Relaxed point defects in CuAl5O8 (F-43m)

Each is one defect in a periodic cell, named by the atoms that it adds and removes. Nearby atoms may have rearranged, and its site needn't be the most stable one. Unless it was free, the lattice is the bulk crystal's, which may come from another functional.

One interstitial H atom (Al30Cu6HO48, charge +1), relaxed in HSE06:
85
Lattice="8.0191 4.0096 -4.0096 4.0096 -8.0191 -4.0096 -4.0096 -4.0096 -8.0191" pbc="T T T"
O 6.878 -6.891 -14.933
O 2.886 -9.131 -13.156
O 5.122 -6.895 -13.203
O 6.87 -5.145 -13.176
Al 6.99 -6.986 -13.094
Al 5.029 -5.027 -13.092
O 4.929 -3.078 -12.98
H 3.455 -8.566 -12.599
Cu 8.002 -4.024 -12.039
Cu 4.423 -7.594 -11.611
O 0.928 -8.956 -11.116
O 7.072 -7.082 -11.107
O 4.932 -4.946 -11.107
O 3.06 -3.078 -11.109
Al 0.994 -6.981 -11.002
Al 2.941 -5.025 -11.007
Al 5.033 -2.976 -11.008
O 2.834 -6.892 -10.914
O 1.102 -5.139 -10.909
O 9.144 -5.137 -10.912
O 6.876 -2.882 -10.915
O 5.124 -1.133 -10.912
Al 1.985 -10.032 -10.027
Al 6.023 -5.993 -10.029
Al 2 -2.015 -10.046
O 1.109 -6.892 -9.16
O 2.862 -5.141 -9.163
O 5.127 -2.881 -9.162
O 6.875 -1.126 -9.163
Al 1.02 -5.053 -9.065
Al 9.057 -5.041 -9.073
Al -1.042 -3.043 -9.063
Al 6.972 -2.963 -9.074
Al 5.03 -1.037 -9.07
O 3.066 -8.951 -8.973
O 4.943 -7.073 -8.959
Al 2.946 -6.982 -9.045
O -0.953 -4.956 -8.97
O 7.081 -4.937 -8.971
O 0.913 -3.069 -8.969
O 8.939 -3.075 -8.971
O 3.053 -0.939 -8.969
O 4.93 0.933 -8.968
Cu 4.01 -4.027 -8.037
Cu 8.002 0.002 -8.028
O 3.07 -7.077 -7.091
Al 6.981 -5.036 -7.062
O 0.917 -4.948 -7.1
O 8.936 -4.945 -7.089
O -0.951 -3.068 -7.107
O 7.07 -3.082 -7.09
O 4.929 -0.936 -7.099
Al 2.967 -9.055 -6.994
Al 5.039 -6.978 -6.994
Al -1.053 -5.051 -6.993
Al 1.026 -3.003 -6.994
Al 9.045 -2.972 -7.024
Al 2.984 -1.054 -6.997
Al 5.034 1.038 -6.997
O 6.891 -6.863 -6.879
O 5.156 -5.126 -6.877
O 2.87 -2.893 -6.902
O 1.117 -1.163 -6.904
O 9.134 -1.133 -6.91
O 6.877 1.132 -6.902
Al 1.982 -6.019 -6.032
Al 5.994 -1.996 -6.037
O 1.115 -2.885 -5.153
O 2.866 -1.132 -5.154
O 5.127 1.135 -5.152
O 5.154 -6.86 -5.145
Al 4.964 -5.037 -5.053
Al 2.955 -2.974 -5.057
Al 6.971 1.036 -5.06
O 6.885 2.884 -5.15
O 3.051 -4.949 -4.962
O 4.937 -3.083 -4.959
Al 1.026 -1.049 -5.037
O 7.067 -0.944 -4.958
Cu 4.018 -8.013 -4.032
Cu 3.99 0.01 -4.028
O 3.057 -3.08 -3.09
O 0.931 -0.928 -3.082
Al 2.954 -5.047 -2.987
Al 1.985 -2.017 -2.019

One interstitial H atom (Al30Cu6HO48, atomic moments summing to 0.9 μB), relaxed in HSE06:
85
Lattice="8.0191 4.0096 -4.0096 4.0096 -8.0191 -4.0096 -4.0096 -4.0096 -8.0191" pbc="T T T"
O 6.825 -6.905 -14.915
O 2.861 -9.17 -13.158
O 6.903 -5.14 -13.166
O 5.138 -6.873 -13.132
Al 5.053 -5.034 -13.055
Al 6.985 -6.98 -13.039
O 4.96 -3.072 -12.954
Cu 4 -8.04 -12.042
Cu 8.047 -4.032 -12.015
Cu 0.086 -11.943 -11.94
O 0.909 -8.867 -11.124
O 7.081 -7.076 -11.061
O 4.956 -4.942 -11.081
O 3.085 -3.071 -11.076
H 0.968 -11.062 -11.049
Al 1.026 -6.978 -11.013
Al 2.97 -5.05 -10.997
Al 5.063 -3.014 -10.966
O 2.876 -6.887 -10.919
O 1.124 -5.136 -10.91
O 6.906 -2.889 -10.888
O 5.125 -1.194 -10.905
O 9.181 -5.115 -10.844
Al 1.939 -10.09 -10.093
Al 6.02 -6.011 -10.006
Al 2.005 -2.011 -10.009
O 1.111 -6.89 -9.166
O 2.875 -5.159 -9.159
O 6.888 -1.115 -9.157
Al 2.953 -7.013 -9.079
Al 1.033 -5.053 -9.066
Al -1.032 -2.991 -9.071
O 5.155 -2.877 -9.122
O 3.05 -8.978 -8.981
O 4.935 -7.089 -8.967
O -0.952 -4.955 -8.971
Al 9.082 -5.011 -9.015
O 0.945 -3.089 -8.979
Al 6.994 -2.966 -9.046
Al 5.048 -1.031 -9.03
O 3.078 -0.932 -8.953
O 7.093 -4.937 -8.94
O 8.956 -3.059 -8.943
O 4.935 0.928 -8.842
Cu 3.993 -4.025 -8.041
Cu 7.999 0.023 -8.003
O 3.068 -7.088 -7.099
O 0.944 -4.967 -7.104
O 8.957 -4.937 -7.063
O -0.847 -3.1 -7.115
O 7.086 -3.064 -7.068
O 4.949 -0.932 -7.053
Al 2.992 -9.035 -6.979
Al 5.05 -6.979 -7.04
Al -1.023 -5.052 -6.993
Al 6.984 -5.048 -6.984
Al 1.044 -2.983 -7.001
Al 9.015 -2.956 -6.955
Al 2.976 -1.03 -6.972
O 5.144 -5.134 -6.905
O 2.886 -2.878 -6.899
O 1.136 -1.134 -6.903
O 9.14 -1.115 -6.878
Al 5.059 1.051 -6.944
O 6.914 1.163 -6.836
Al 1.997 -6.017 -6.037
Al 6.016 -1.991 -5.997
O 5.114 -6.914 -5.217
O 1.129 -2.898 -5.154
Al 5.031 -5.039 -5.061
Al 2.968 -2.974 -5.054
Al 1.005 -1.057 -5.065
O 2.859 -1.131 -5.135
O 5.182 1.174 -5.095
O 6.968 2.96 -5.062
O 3.065 -4.961 -4.96
O 4.935 -3.063 -4.969
Al 7.017 1.064 -5.006
O 7.093 -0.923 -4.932
Cu 4.016 -0.003 -4.05
O 3.052 -3.067 -3.093
O 0.93 -0.94 -3.088
Al 2.967 -5.034 -2.983
O 2.888 1.129 -2.899
Al 2.002 -2.014 -2.028

One interstitial H atom (Al30Cu6HO48, charge -1), loosely relaxed in HSE06:
85
Lattice="8.0191 4.0096 -4.0096 4.0096 -8.0191 -4.0096 -4.0096 -4.0096 -8.0191" pbc="T T T"
O 6.879 -6.931 -14.917
O 5.128 -6.889 -13.174
O 6.886 -5.171 -13.173
O 2.861 -9.16 -13.148
Al 6.97 -7.002 -13.071
Al 5.049 -5.027 -13.096
O 4.964 -3.055 -13.005
Cu 4.016 -8.019 -12.047
O 0.947 -9.005 -11.115
O 7.063 -7.096 -11.109
O 4.945 -4.951 -11.111
O 3.081 -3.071 -11.112
Al 1.012 -6.991 -11.014
Al 2.994 -5.062 -10.997
Al 5.051 -2.964 -11.035
O 2.872 -6.912 -10.905
O 9.101 -5.159 -10.901
O 1.189 -5.143 -10.916
O 6.888 -2.888 -10.893
O 5.134 -1.128 -10.885
Al 1.992 -10.037 -10.031
Al 5.999 -6.027 -10.034
Al 1.992 -2.026 -10.042
O 1.101 -6.888 -9.17
O 5.128 -2.89 -9.173
Al 2.946 -6.995 -9.062
O 2.875 -5.152 -9.147
Al 9.024 -5.063 -9.054
Al 1.013 -5.044 -9.069
Al -1.04 -3.001 -9.063
Al 6.969 -2.991 -9.061
O 6.88 -1.145 -9.129
Al 5.035 -1.048 -9.054
O 3.02 -8.954 -8.984
O 4.928 -7.085 -8.975
O 7.063 -4.951 -8.965
O 0.935 -3.077 -8.963
O 8.936 -3.09 -8.959
O 3.055 -0.956 -8.963
O 4.926 0.918 -8.96
O -0.909 -4.917 -8.798
Cu -0.019 -8.021 -8.043
Cu 4.015 -4.009 -8.034
Cu 8.016 0.001 -8.006
O 3.021 -7.074 -7.104
O 8.942 -4.953 -7.087
O 0.946 -4.943 -7.053
O -0.934 -3.065 -7.053
O 7.063 -3.088 -7.087
O 4.932 -0.954 -7.1
Al 2.92 -9.053 -7.007
Al 5.031 -7.013 -6.999
Al -1.029 -5.041 -6.959
Al 6.953 -5.038 -6.974
Al 1.017 -2.993 -6.971
Al 9.043 -2.997 -6.995
Al 2.943 -1.066 -7.012
Al 5.016 1.014 -6.989
O 6.879 -6.839 -6.901
O 5.108 -5.154 -6.886
O 2.859 -2.91 -6.898
O 1.098 -1.153 -6.896
O 9.143 -1.166 -6.913
O 6.848 1.118 -6.906
Al 1.99 -6.027 -6.022
Al 6.002 -2.009 -6.017
O 5.133 -6.921 -5.154
O 2.87 -1.138 -5.21
O 1.125 -2.884 -5.125
Al 6.994 1.035 -5.067
O 5.13 1.115 -5.147
O 6.846 2.874 -5.15
Al 5.029 -5.075 -5.045
O 3.076 -4.998 -4.975
O 4.945 -3.086 -4.964
Al 2.97 -2.986 -5.037
Al 1.022 -1.04 -5.036
O 7.09 -0.939 -4.97
Cu 4.015 0.004 -4.032
Cu 8.017 3.97 -4.035
O 3.101 -3.253 -3.12
O 0.752 -0.912 -3.117
Al 2.98 -5.092 -3.001
H 2.977 -1.033 -2.997
Al 2.099 -1.911 -2.118
